Relaxed structures: amorphous Ge41Ti27Nb26Al6 oxide

A learned potential made each cell by melting and quenching, and DFT then relaxed it at 0 K.

A cell of the glass, with its volume free (Al2Ge13Nb8O67Ti9), relaxed in r2SCAN+rVV10:
99
Lattice="11.1355 0 0 0 11.1355 0 0 0 11.1355" pbc="T T T"
Ge 4.96 10.432 0.053
O 10.379 5.236 0.199
O 4.566 0.991 0.334
Ti 0.179 9.144 0.443
O 5.797 5.344 0.547
O 9.356 8.752 0.628
Ti 9.774 6.859 0.93
Ge 8.393 1.792 0.975
O 0.385 7.519 1.057
O 8.369 3.56 1.187
O 1.865 1.07 1.289
O 3.145 5.683 1.289
O 9.995 1.34 1.497
O 4.479 9.55 1.466
Nb 3.598 1.819 1.886
Ti 0.405 2.344 1.947
O 6.293 7.567 2.019
O 0.101 10.093 2.127
O 7.178 1.333 2.151
Al 5.944 5.907 2.17
O 2.15 3.245 2.273
O 9.251 6.266 2.527
O 10.774 3.845 2.557
O 4.467 3.306 2.676
Ge 5.69 9.033 2.681
O 7.277 9.813 2.716
Nb 8.915 4.381 2.761
Ge 3.228 4.689 2.766
O 6.996 4.885 3.203
O 3.894 0.698 3.344
O 4.701 5.673 3.421
Ge 7.502 0.214 3.485
O 0.401 1.42 3.835
Nb 10.729 10.454 3.83
O 9.136 0.368 4.068
O 2.275 5.411 4.08
O 4.91 9.381 4.197
O 8.844 3.336 4.256
O 9.738 8.937 4.311
Ge 5.817 4.898 4.706
O 6.412 0.438 4.822
Ge 4.668 11.085 4.821
O 1.062 10.066 4.997
O 2.336 2.969 5.22
O 6.531 6.39 5.291
Nb 0.591 2.322 5.497
O 6.597 3.481 5.571
Ti 2.539 4.745 5.706
O 4.539 1.576 5.911
O 4.445 4.486 5.868
Ti 8.49 3.239 6.099
O 0.533 4.343 6.06
Ti 9.44 8.478 6.074
O 3.619 10.411 6.127
O 9.99 2.244 6.327
O 10.571 7.079 6.277
Ge 1.936 10.599 6.425
O 8.973 4.859 6.631
O 1.237 1.057 6.688
O 7.767 8.213 6.769
Ge 10.602 5.471 6.912
Ge 6.44 7.075 6.885
O 10.164 9.856 6.943
Nb 5.313 2.701 7.038
O 2.402 5.96 7.116
O 4.795 7.608 7.263
O 7.493 2.506 7.631
O 1.567 9.92 8.029
O 6.663 5.806 8.078
O 3.857 3.344 8.155
Ti 3.573 6.701 8.234
O 5.388 1.498 8.587
O 10.936 5.502 8.593
Ti 10.479 9.995 8.803
O 9.882 3.138 9.149
Ge 8.194 2.744 9.243
O 8.645 9.573 9.171
O 2.674 7.81 9.316
O 2.434 1.164 9.483
Ti 3.948 2.089 9.538
Ge 2.592 9.538 9.459
O 4.454 5.69 9.627
O 4.265 10.05 9.623
O 6.331 7.823 9.784
O 11.054 8.621 9.751
O 7.306 4.112 9.862
O 10.873 0.163 9.974
Nb 0.075 4.277 10.05
O 1.898 4.862 10.017
Nb 6.607 5.849 10.048
O 7.971 1.466 10.44
Nb 7.758 8.793 10.537
Al 1.192 0.914 10.705
O 8.227 6.72 10.848
Ge 3.428 4.918 10.882
O 1.792 10.084 10.934
O 0.548 2.652 11.078
O 3.849 3.226 11.085
O 6.7 10.229 11.111

A cell of the glass, with its volume free (Al2Ge13Nb8O65Ti8), relaxed in r2SCAN+rVV10:
96
Lattice="11.109 0 0 0 11.109 0 0 0 11.109" pbc="T T T"
Al 2.276 7.521 0.018
O 0.307 1.495 0.106
Ge 0.703 10.823 0.08
O 2.759 0.169 0.162
Ti 6.179 3.788 0.183
O 7.737 4.667 0.43
Ti 9.265 5.601 0.372
Ge 4.035 1.224 0.782
O 2.225 3.648 0.853
O 6.707 2.288 1.116
Ti 0.55 3.117 1.081
O 10.491 4.493 1.061
O 4.78 4.601 1.272
O 3.331 7.008 1.294
O 5.12 11.071 1.339
O 6.014 8.434 1.459
Nb 5.155 6.774 1.565
O 9.004 6.843 1.693
O 0.551 10.569 1.824
Ge 3.458 3.83 2.203
O 3.738 2.074 2.291
O 9.271 1.998 2.373
Ti 6.094 10.042 2.384
O 7.625 10.981 2.42
Ge 7.568 1.625 2.459
O 6.494 5.93 2.697
O 0.66 2.601 2.883
O 2.329 4.927 3.057
O 1.645 8.293 3.08
Ti 8.068 6.566 3.203
O 4.526 7.581 3.532
Nb 1.181 10.179 3.507
Ge 10.426 1.838 3.7
O 2.903 10.658 3.76
O 4.614 4.017 3.858
O 7.459 8.195 3.93
O 6.789 2.173 3.965
O 5.508 10.128 4.139
O 11.019 0.297 4.334
O 8.829 5.317 4.28
Nb 2.9 7.88 4.444
Ge 1.954 4.848 4.748
O 9.585 2.537 5.06
Nb 5.449 2.992 5.052
O 0.297 5.303 5.086
Nb 5.967 8.229 5.077
O 4.27 1.563 5.245
O 1.19 9.027 5.311
Al 4.133 10.822 5.253
O 2.757 6.302 5.385
O 2.398 3.408 5.547
Ge 8.809 4.042 5.486
O 5.889 6.434 5.603
O 3.955 8.939 5.64
O 7.108 3.996 5.955
O 2.382 0.126 6.222
Ti 2.537 1.966 6.645
O 6.71 8.931 6.591
Ge 10.934 5.548 6.767
Ge 1.241 9.979 6.783
O 5.199 10.973 6.753
O 4.989 3.906 6.941
O 9.642 4.386 6.998
Ge 6.063 5.393 7.06
O 10.114 7.066 7.064
O 10.724 10.275 7.331
O 0.964 2.121 7.483
O 1.236 5.371 7.753
O 7.439 6.112 7.916
O 4.781 6.248 8.037
O 2.251 9.223 7.992
O 3.608 1.941 8.075
Nb 6.138 10.15 8.063
Ge 8.879 6.994 8.341
O 7.662 11.107 8.508
O 8.793 8.713 8.653
Nb 9.516 10.474 8.806
O 9.828 1.31 8.895
Ti 4.424 3.318 8.946
O 6.144 8.554 9.125
Ti 0.348 1.885 9.177
O 4.587 10.602 9.298
O 1.275 0.116 9.357
O 3.181 4.49 9.421
Ge 1.499 4.985 9.448
Ge 5.088 7.227 9.415
O 6.097 3.9 9.463
Nb 2.895 9.996 9.602
O 9.505 6.23 9.779
O 0.472 3.627 9.868
O 3.572 8.066 9.95
O 1.246 6.317 10.493
O 10.208 10.229 10.51
O 4.593 2.352 10.666
O 5.656 6.408 10.848
O 1.579 9.141 10.943

A cell of the glass, with its volume free (Al2Ge13Nb8O67Ti9), relaxed in r2SCAN+rVV10:
99
Lattice="11.3112 0 0 0 11.3112 0 0 0 11.3112" pbc="T T T"
Nb 11.253 5.134 0.097
Ge 8.302 6.327 0.074
Ge 6.647 3.858 0.23
O 1.694 0.797 0.474
Ti 3.474 4.46 0.51
O 1.821 5.359 0.478
O 0.526 9.9 0.544
O 5.385 7.586 0.92
O 7.647 5.033 1.076
O 10.584 3.741 1.156
O 5.969 2.759 1.423
O 8.644 7.507 1.385
O 2.669 7.757 1.446
O 11.07 6.376 1.629
Nb 7.365 9.447 1.57
O 5.899 10.565 1.646
O 4.248 5.345 1.821
O 2.648 3.307 1.895
Ti 1.687 10.845 2.02
Al 4.083 7.047 2.152
O 3.413 10.604 2.219
O 8.561 10.546 2.363
O 8.563 2.432 2.585
Ge 9.743 6.732 2.665
Ge 9.879 3.598 2.79
Ge 6.83 2.518 2.946
O 6.989 8.405 3.091
Ge 4.945 11.101 3.073
O 1.543 0.997 3.204
O 0.983 9.617 3.174
O 4.323 1.435 3.446
O 9.264 5.18 3.353
O 6.708 0.857 3.511
Nb 2.874 2.584 3.533
O 4.323 7.407 3.827
O 10.96 2.925 3.917
O 10.053 7.942 3.876
O 10.387 0.166 4.114
O 6.411 3.728 4.085
Nb 8.569 0.238 4.22
Ge 0.372 8.491 4.307
O 5.18 9.98 4.37
Al 0.324 1.382 4.527
O 3.61 4.035 4.572
Nb 5.872 8.074 4.559
O 1.442 7.154 4.707
O 6.756 6.388 4.875
O 1.748 2.399 5.169
O 8.678 1.796 5.339
Ge 6.788 4.762 5.445
O 7.954 10.273 5.378
O 0.411 9.173 5.95
O 0.495 0.672 6.294
Ti 3.763 4.326 6.341
O 8.272 4.419 6.292
O 6.11 8.54 6.371
O 6.101 0.549 6.46
Ti 1.941 7.249 6.48
Ge 9.062 2.902 6.641
O 5.532 4.519 6.643
O 3.305 6.133 6.551
Ge 6.662 10.167 6.782
O 2.836 0.166 7.04
Ti 1.972 1.914 6.987
O 3.865 2.38 6.984
O 10.693 3.449 6.979
Ti 1.237 10.435 7.013
O 2.059 3.928 7.33
O 0.668 6.353 7.442
O 2.618 8.85 7.371
Ti 4.8 0.865 7.669
Ti 0.485 4.597 7.895
O 8.617 1.969 8.035
O 7.904 9.963 8.026
O 5.138 10.265 7.953
O 1.428 1.794 8.799
Ti 3.669 9.483 8.8
O 0.77 10.316 8.768
O 5.847 1.617 8.978
O 4.877 8.179 9.332
Ge 7.538 1.766 9.366
O 3.602 0.012 9.553
O 0.391 4.385 9.694
Ge 8.224 10.051 9.708
O 9.789 9.277 9.929
O 7.195 6.606 10.073
O 2.463 8.788 10.167
O 8.171 0.399 10.272
Nb 2.506 1.368 10.273
Nb 0.318 9.172 10.255
O 7.746 3.154 10.402
O 3.529 6.175 10.414
O 9.707 5.854 10.537
Nb 5.371 6.881 10.535
O 0.588 7.232 10.545
O 3.458 2.879 10.696
O 5.339 4.764 10.812
O 7.333 9.196 10.955
Ge 2.273 7.23 11.165

A cell of the glass, with its volume free (AlGe13Nb9O68Ti9), relaxed in r2SCAN+rVV10:
100
Lattice="11.0771 0 0 0 11.0771 0 0 0 11.0771" pbc="T T T"
O 5.556 7.439 0.012
O 2.041 0.116 0.092
Ge 7.52 3.741 0.382
O 6.436 10.937 0.391
Ge 9.48 8.339 0.472
O 7.734 8.365 0.504
O 8.955 0.443 0.664
Ti 5.894 9.2 0.718
O 2.729 3.214 0.772
O 7.269 5.539 1.032
O 8.959 3.212 1.245
Ge 1.034 3.379 1.162
O 1.282 6.922 1.167
O 6.166 3.079 1.354
O 0.269 1.832 1.53
Ti 1.385 0.201 1.833
Ti 9.407 1.588 1.971
O 10.067 8.406 2.109
O 5.221 9.244 2.346
O 1.538 9.541 2.318
Ge 0.678 8.042 2.4
O 0.791 4.468 2.504
O 2.509 0.975 2.835
Al 7.482 6.014 2.753
Ge 6.359 2.342 2.93
O 7.784 1.265 2.996
O 9.102 5.446 3.042
O 10.054 0.17 3.14
O 4.906 1.462 3.164
O 5.833 5.812 3.383
Ge 10.402 4.475 3.465
O 7.821 7.575 3.507
O 9.891 2.808 3.829
O 0.76 7.426 4.021
Ti 5.134 9.409 4.193
O 6.705 3.386 4.284
O 7.023 10.08 4.303
O 3.644 8.045 4.356
Nb 8.751 0.084 4.482
Nb 3.536 1.469 4.539
O 2.561 3.116 4.655
O 2.982 5.741 4.736
Ti 4.85 6.362 4.71
O 4.261 10.675 5.021
O 11.057 4.605 5.121
Ge 2.146 7.405 5.098
O 9.379 9.538 5.11
O 5.861 7.938 5.219
Nb 7.827 8.332 5.171
O 2.002 0.632 5.449
O 9.865 1.1 5.717
O 4.77 2.175 5.831
Ti 1.984 4.413 5.787
Nb 10.079 2.95 5.88
Ti 6.468 2.778 6.021
O 7.342 1.087 6.06
O 8.428 3.701 6.233
O 5.319 5.366 6.184
O 8.611 7.038 6.294
O 1.964 8.846 6.444
O 1.451 6.439 6.486
Ge 2.176 10.583 6.732
O 0.73 3.041 6.846
O 7.259 9.365 6.908
O 3.08 4.254 7.171
Ti 7.38 10.952 7.559
O 0.782 0.162 7.739
O 6.519 3.512 7.748
Ge 9.251 6.946 7.918
O 3.407 10.925 7.944
Nb 4.57 5.288 7.965
O 9.692 2.545 8.055
O 9.457 5.224 8.126
O 3.514 6.789 8.062
O 10.776 7.79 8.059
Nb 1.575 7.465 8.17
Ti 8.301 3.798 8.291
Nb 0.503 1.852 8.423
O 6.034 0.283 8.678
O 8.769 10.956 8.749
O 6.063 6.148 8.819
O 2.104 2.388 9.203
O 8.203 7.62 9.155
O 2.043 9.012 9.218
O 4.327 4.212 9.63
O 1.341 6.236 9.555
Nb 3.099 10.471 9.799
O 10.831 1.251 10.035
O 7.813 4.706 9.965
Ge 6.126 1.059 10.245
O 7.312 2.347 10.18
Ge 9.649 11.06 10.217
Ge 3.422 2.904 10.267
O 4.349 1.389 10.353
Nb 7.037 6.63 10.352
O 10.376 9.502 10.589
O 4.448 9.62 10.579
O 0.252 4.272 10.94
Ge 0.402 6.027 11.013
O 9.86 6.703 10.953

A cell of the glass, with its volume free (Al2Ge13Nb8O65Ti8), relaxed in r2SCAN+rVV10:
96
Lattice="11.0982 0 0 0 11.0982 0 0 0 11.0982" pbc="T T T"
Ge 9.108 2.557 0.035
O 8.452 1.05 0.543
O 2.162 4.834 0.631
O 6.616 5.031 0.636
O 0.472 8.182 0.635
O 2.009 10.395 1.052
Ge 5.869 6.503 1.233
O 7.722 9.562 1.169
O 9.477 3.514 1.409
Ge 5.156 1.976 1.509
O 4.142 3.378 1.616
O 4.185 0.593 1.79
O 10.691 5.986 1.781
O 4.376 6.101 2.005
Ti 3.176 4.763 2.194
Nb 0.695 7.541 2.292
O 5.153 9.284 2.311
O 6.991 7.218 2.368
O 2.443 8.351 2.45
Nb 3.394 10.022 2.434
O 6.447 2.113 2.689
Nb 10.074 4.609 2.82
Ti 6.878 8.99 2.802
O 1.881 6.018 3.164
O 0.285 3.395 3.402
O 10.615 8.37 3.486
O 8.452 4.898 3.643
O 3.007 3.946 3.979
O 8.134 9.854 3.975
O 3.044 10.271 4.208
Ge 6.316 2.722 4.317
O 10.708 5.87 4.504
Ge 1.567 3.219 4.58
O 6.118 4.425 4.581
Ge 2.547 6.622 4.688
O 4.178 7.142 4.689
O 6.219 8.632 4.729
O 1.733 1.502 4.86
O 7.887 2.331 5.007
Ti 7.544 5.529 5.131
O 8.46 7.264 5.131
Ti 10.418 7.449 5.137
O 1.486 7.975 5.134
O 5.053 1.825 5.151
O 10.173 0.927 5.477
Ti 7.857 9.159 5.593
Al 2.412 9.433 5.642
Ge 0.703 0.781 6.06
O 0.838 3.692 6.138
Ti 5.121 7.963 6.058
Ge 8.621 1.303 6.161
O 2.438 5.727 6.208
O 6.118 6.261 6.371
O 1.161 10.298 6.442
O 8.358 4.749 6.53
O 7.752 10.937 6.548
O 9.58 8.846 6.63
O 3.763 8.977 6.659
Ge 4.681 2.063 6.844
O 10.988 6.671 7.032
O 4.492 3.82 7.162
O 6.528 9.014 7.188
O 3.182 1.357 7.266
Nb 1.012 5.205 7.293
Ge 5.289 5.301 7.63
O 8.894 2.149 7.7
O 5.895 1.224 7.793
O 0.654 1.52 7.77
Ge 6.466 10.635 8.059
O 4.48 6.804 8.158
O 10.502 4.18 8.298
Ti 8.566 4.717 8.331
Nb 9.893 8.045 8.347
Ge 10.433 2.435 8.483
O 6.634 4.771 8.643
Al 2.256 1.329 8.71
O 9.016 6.33 8.794
O 1.926 5.189 8.914
O 0.362 8.571 9.051
O 5.128 9.914 9.148
O 1.96 10.915 9.437
O 7.574 11.028 9.372
Nb 4.477 8.223 9.512
O 8.786 8.842 9.571
O 2.399 2.604 9.836
O 4.475 4.565 9.941
O 8.178 3.554 9.995
O 10.536 2.12 10.177
Ge 2.754 4.243 10.193
O 2.859 8.449 10.219
Ti 6.19 3.929 10.398
Nb 1.161 9.755 10.613
O 10.484 10.46 10.808
O 5.538 7.504 10.888
Nb 8.566 10.388 10.855
O 5.886 2.251 11.021

A cell of the glass, with its volume free (Al2Ge13Nb8O67Ti9), relaxed in r2SCAN+rVV10:
99
Lattice="10.9102 0 0 0 10.9102 0 0 0 10.9102" pbc="T T T"
O 1.782 5.138 0.035
Ge 9.178 4.631 0.189
O 5.952 7.505 0.321
O 8.076 3.265 0.515
O 7.727 5.585 0.849
O 4.102 0.848 1.107
O 1.752 2.305 1.066
O 4.944 3.54 1.143
Ti 4.232 7.458 1.053
O 10.22 5.706 1.168
O 8.736 0.71 1.267
Ge 1.041 5.772 1.6
Ge 8.52 9.875 1.669
O 4.014 9.019 1.843
O 3.157 6.023 1.973
O 8.382 8.061 1.985
Nb 7.331 6.626 2.279
O 0.973 7.425 2.288
Ti 4.666 2.127 2.394
O 10.178 9.75 2.4
O 5.395 6.727 2.711
O 7.106 10.092 2.737
O 6.4 1.922 2.823
Ti 1.475 2.727 2.821
O 1.123 4.482 2.81
O 2.006 10.068 3.293
O 3.121 2.562 3.415
Ge 4.137 5.638 3.383
Nb 0.513 8.852 3.439
Ge 3.738 9.797 3.397
O 4.654 0.344 3.534
O 5.13 4.201 3.772
Ti 6.612 0.436 3.877
O 7.878 5.921 3.887
O 0.338 1.827 4.062
O 4.254 8.619 4.599
O 8.227 0.962 4.684
O 10.302 7.775 4.713
O 3.383 5.81 4.93
Ti 9.573 2.079 5.009
O 1.791 7.873 5.028
O 0.061 10.209 5.047
O 9.013 3.716 5.063
O 5.473 2.177 5.473
Ge 5.314 3.908 5.507
Al 8.187 5.196 5.455
Ti 1.202 0.75 5.601
O 8.118 9.02 5.569
O 5.982 10.526 5.677
O 2.878 0.158 5.786
O 0.7 5.075 5.762
Al 9.817 9.157 5.926
Ti 0.593 6.893 5.954
Nb 3.604 7.631 6.078
O 1.892 2.628 6.226
O 6.66 4.726 6.258
O 10.367 1.608 6.617
Ge 5.596 0.993 6.74
Nb 2.158 4.328 6.737
O 4.181 4.197 6.843
O 8.983 6.092 6.755
O 5.069 6.816 6.775
Ge 7.494 10.097 6.796
O 2.19 6.531 7.247
O 10.792 8.209 7.174
O 3.378 8.938 7.419
O 9.289 10.248 7.361
O 1.12 10.855 7.387
O 7.155 0.871 7.503
Ge 2.867 10.59 7.624
O 4.348 0.728 7.931
Ti 5.425 5.432 8.093
O 6.72 9.124 8.058
Nb 10.354 0.682 8.41
Ge 8.49 6.229 8.414
O 1.75 4.322 8.581
O 6.8 6.574 8.824
Ge 10.561 8.442 8.926
O 0.874 1.786 9.14
O 6.101 3.973 9.083
O 4.055 5.701 9.101
O 8.919 7.803 9.169
O 9.172 4.96 9.346
O 8.996 1.399 9.441
Ti 2.263 6.301 9.449
O 0.68 7.207 9.535
O 2.76 10.63 9.491
O 10.72 10.041 9.55
Nb 6.816 8.579 9.84
O 3.771 2.437 9.875
Nb 4.277 0.446 10.237
O 5.387 9.837 10.159
Nb 1.397 3.132 10.303
O 6.254 1.558 10.427
Ge 5.327 3.166 10.392
O 3.089 7.483 10.572
O 10.615 3.468 10.788
O 8.017 9.561 10.836
Ge 8.018 1.629 10.899
